Relaxed structures from a DFT study of MoO2(acac)2 adsorbed on Mo(110) precovered with 11.4 Si per nm²

They can include metastable forms and reference structures, such as a clean host or a free molecule. Learned potentials proposed many of the starting structures, and made any amorphous part.

A slab (C10H14Mo101O6Si20, net moment 1.7 μB), relaxed in rev-vdW-DF2 with the first 50 atoms held:
151
Lattice="13.6343 0 0 -4.5448 12.8545 0 0 0 30" pbc="T T F"
Mo 0 0 6
Mo 2.727 0 6
Mo 5.454 0 6
Mo 8.181 0 6
Mo 10.907 0 6
Mo -0.909 2.571 6
Mo 1.818 2.571 6
Mo 4.545 2.571 6
Mo 7.272 2.571 6
Mo 9.998 2.571 6
Mo -1.818 5.142 6
Mo 0.909 5.142 6
Mo 3.636 5.142 6
Mo 6.363 5.142 6
Mo 9.089 5.142 6
Mo -2.727 7.713 6
Mo 0 7.713 6
Mo 2.727 7.713 6
Mo 5.454 7.713 6
Mo 8.181 7.713 6
Mo -3.636 10.284 6
Mo -0.909 10.284 6
Mo 1.818 10.284 6
Mo 4.545 10.284 6
Mo 7.272 10.284 6
Mo 0.909 1.286 8.226
Mo 3.636 1.286 8.226
Mo 6.363 1.286 8.226
Mo 9.089 1.286 8.226
Mo 11.816 1.286 8.226
Mo 0 3.856 8.226
Mo 2.727 3.856 8.226
Mo 5.454 3.856 8.226
Mo 8.181 3.856 8.226
Mo 10.907 3.856 8.226
Mo -0.909 6.427 8.226
Mo 1.818 6.427 8.226
Mo 4.545 6.427 8.226
Mo 7.272 6.427 8.226
Mo 9.999 6.427 8.226
Mo -1.818 8.998 8.226
Mo 0.909 8.998 8.226
Mo 3.636 8.998 8.226
Mo 6.363 8.998 8.226
Mo 9.089 8.998 8.226
Mo -2.727 11.569 8.226
Mo 0 11.569 8.226
Mo 2.727 11.569 8.226
Mo 5.454 11.569 8.226
Mo 8.181 11.569 8.226
Mo 10.914 0.004 10.45
Mo 7.278 2.546 10.438
Mo 9.995 2.55 10.433
Mo -1.813 5.147 10.436
Mo 0.91 5.126 10.441
Mo 3.64 5.144 10.446
Mo 6.364 5.137 10.409
Mo 9.095 5.146 10.428
Mo -0.004 7.729 10.428
Mo 2.722 7.712 10.428
Mo 5.444 7.707 10.44
Mo 8.18 7.718 10.419
Mo 10.905 7.71 10.437
Mo -3.632 10.308 10.449
Mo 4.551 10.3 10.443
Mo 7.271 10.3 10.448
Mo 3.635 12.84 10.447
Mo 0.002 0.003 10.453
Mo 2.724 0.002 10.463
Mo 5.448 0.001 10.458
Mo -0.901 2.565 10.465
Mo 1.825 2.554 10.482
Mo 4.535 2.561 10.458
Mo -0.91 10.306 10.456
Mo 1.814 10.295 10.473
Mo 6.36 1.257 12.643
Mo 5.521 3.873 12.588
Mo 8.22 3.877 12.613
Mo 10.927 3.854 12.6
Mo 7.275 6.429 12.603
Mo 1.792 6.455 12.626
Mo -1.87 8.983 12.637
Mo 3.621 8.982 12.619
Mo 6.328 8.97 12.641
Mo 9.051 8.993 12.606
Mo 0.866 1.278 12.697
Mo 3.646 1.259 12.703
Mo 9.059 1.256 12.658
Mo 11.775 1.258 12.651
Mo 0.018 3.896 12.662
Mo 2.745 3.878 12.704
Mo -0.902 6.441 12.654
Mo 4.554 6.416 12.675
Mo 9.994 6.431 12.682
Mo 0.877 8.974 12.659
Mo -2.695 11.591 12.68
Mo 0.032 11.574 12.671
Mo 2.759 11.571 12.684
Mo 5.495 11.582 12.664
Mo 8.207 11.588 12.651
Si 2.088 2.292 14.601
Si 4.872 2.334 14.644
Si 7.46 2.39 14.635
Si -0.88 2.494 14.627
Si 7.165 10.422 14.649
Si 10.14 2.361 14.66
Si -1.389 4.992 14.682
Si 2.281 7.921 14.698
Si 7.555 7.872 14.744
Si -0.988 10.387 14.659
Si 1.642 10.441 14.689
Si 4.442 10.462 14.665
Si 9.802 10.504 14.666
Si 9.811 4.807 14.83
Si 7.231 4.983 14.78
Si 2.378 5.295 14.805
Si 10.107 8.062 14.807
Si 4.736 4.764 14.867
Si -1.038 7.921 14.898
Si 4.765 8.049 14.854
O 1.967 2.378 16.233
O 1.609 5.018 16.225
H 10.88 3.193 17.354
H 6.417 3.521 17.422
Mo 1.747 3.698 17.649
O -0.245 3.459 17.824
O 3.732 3.97 17.873
C 11.089 3.748 18.281
C -1.148 4.279 18.266
C 6.027 3.799 18.417
H 10.348 4.547 18.409
C 4.621 3.307 18.548
H 6.048 4.896 18.469
C -0.852 5.558 18.757
H 1.213 7.955 18.825
O 1.491 5.252 18.939
H -1.687 6.216 18.992
O 1.958 2.276 19.081
H 10.992 3.034 19.116
C 0.441 5.997 19.068
H 6.683 3.369 19.183
C 4.314 2.194 19.34
C 3.018 1.721 19.575
C 0.689 7.374 19.601
H 5.139 1.687 19.838
H -2.241 12.588 19.841
H -0.241 7.893 19.861
C 2.768 0.528 20.446
H 1.354 7.326 20.475
H 3.69 0.144 20.897
H 2.05 0.789 21.237

A slab (Mo100Si20), relaxed in rev-vdW-DF2 with the first 50 atoms held:
120
Lattice="13.6343 0 0 -4.5448 12.8545 0 0 0 30" pbc="T T F"
Mo 0 0 6
Mo 2.727 0 6
Mo 5.454 0 6
Mo 8.181 0 6
Mo 10.907 0 6
Mo -0.909 2.571 6
Mo 1.818 2.571 6
Mo 4.545 2.571 6
Mo 7.272 2.571 6
Mo 9.998 2.571 6
Mo -1.818 5.142 6
Mo 0.909 5.142 6
Mo 3.636 5.142 6
Mo 6.363 5.142 6
Mo 9.089 5.142 6
Mo -2.727 7.713 6
Mo 0 7.713 6
Mo 2.727 7.713 6
Mo 5.454 7.713 6
Mo 8.181 7.713 6
Mo -3.636 10.284 6
Mo -0.909 10.284 6
Mo 1.818 10.284 6
Mo 4.545 10.284 6
Mo 7.272 10.284 6
Mo 0.909 1.286 8.226
Mo 3.636 1.286 8.226
Mo 6.363 1.286 8.226
Mo 9.089 1.286 8.226
Mo 11.816 1.286 8.226
Mo 0 3.856 8.226
Mo 2.727 3.856 8.226
Mo 5.454 3.856 8.226
Mo 8.181 3.856 8.226
Mo 10.907 3.856 8.226
Mo -0.909 6.427 8.226
Mo 1.818 6.427 8.226
Mo 4.545 6.427 8.226
Mo 7.272 6.427 8.226
Mo 9.999 6.427 8.226
Mo -1.818 8.998 8.226
Mo 0.909 8.998 8.226
Mo 3.636 8.998 8.226
Mo 6.363 8.998 8.226
Mo 9.089 8.998 8.226
Mo -2.727 11.569 8.226
Mo 0 11.569 8.226
Mo 2.727 11.569 8.226
Mo 5.454 11.569 8.226
Mo 8.181 11.569 8.226
Mo 4.543 2.546 10.449
Mo 7.275 2.548 10.449
Mo 9.995 2.55 10.445
Mo -1.813 5.149 10.436
Mo 0.912 5.133 10.429
Mo 3.642 5.147 10.435
Mo 6.365 5.138 10.419
Mo 9.094 5.142 10.436
Mo -0.003 7.721 10.429
Mo 2.723 7.706 10.436
Mo 5.449 7.712 10.436
Mo 8.178 7.716 10.419
Mo 10.901 7.707 10.435
Mo -3.634 10.309 10.449
Mo 4.549 10.305 10.445
Mo 7.268 10.306 10.449
Mo 0 0.003 10.462
Mo 2.727 0 10.459
Mo 10.911 0.01 10.459
Mo 1.818 2.549 10.453
Mo -0.905 2.56 10.466
Mo -0.909 10.305 10.453
Mo 1.814 10.294 10.466
Mo 3.633 12.845 10.459
Mo 0.909 12.852 10.462
Mo 0.033 3.896 12.644
Mo 2.78 3.878 12.626
Mo 5.5 3.866 12.6
Mo 8.217 3.879 12.634
Mo 10.927 3.865 12.606
Mo 7.272 6.427 12.613
Mo -1.87 8.977 12.625
Mo 0.876 8.959 12.644
Mo 3.616 8.989 12.606
Mo 6.327 8.976 12.634
Mo 9.044 8.988 12.6
Mo 0.883 1.279 12.668
Mo 3.607 1.268 12.676
Mo 6.338 1.257 12.659
Mo 9.052 1.262 12.664
Mo 11.79 1.279 12.689
Mo -0.901 6.44 12.65
Mo 1.81 6.414 12.65
Mo 4.55 6.423 12.685
Mo 9.993 6.432 12.686
Mo -2.698 11.586 12.676
Mo 0.026 11.576 12.668
Mo 2.754 11.576 12.689
Mo 5.491 11.592 12.664
Mo 8.205 11.598 12.66
Si 7.396 2.427 14.646
Si 1.89 2.501 14.648
Si -0.982 10.355 14.647
Si 7.147 10.427 14.646
Si 4.758 2.347 14.659
Si 10.102 2.414 14.658
Si -0.737 2.451 14.673
Si -1.335 4.936 14.696
Si 2.242 7.92 14.696
Si 1.645 10.404 14.673
Si 4.444 10.439 14.658
Si 9.786 10.507 14.659
Si 4.49 4.779 14.821
Si 7.036 4.962 14.757
Si 7.509 7.892 14.756
Si 10.054 8.076 14.822
Si 9.832 4.829 14.854
Si 2.015 4.957 14.888
Si -1.104 7.899 14.887
Si 4.711 8.024 14.854
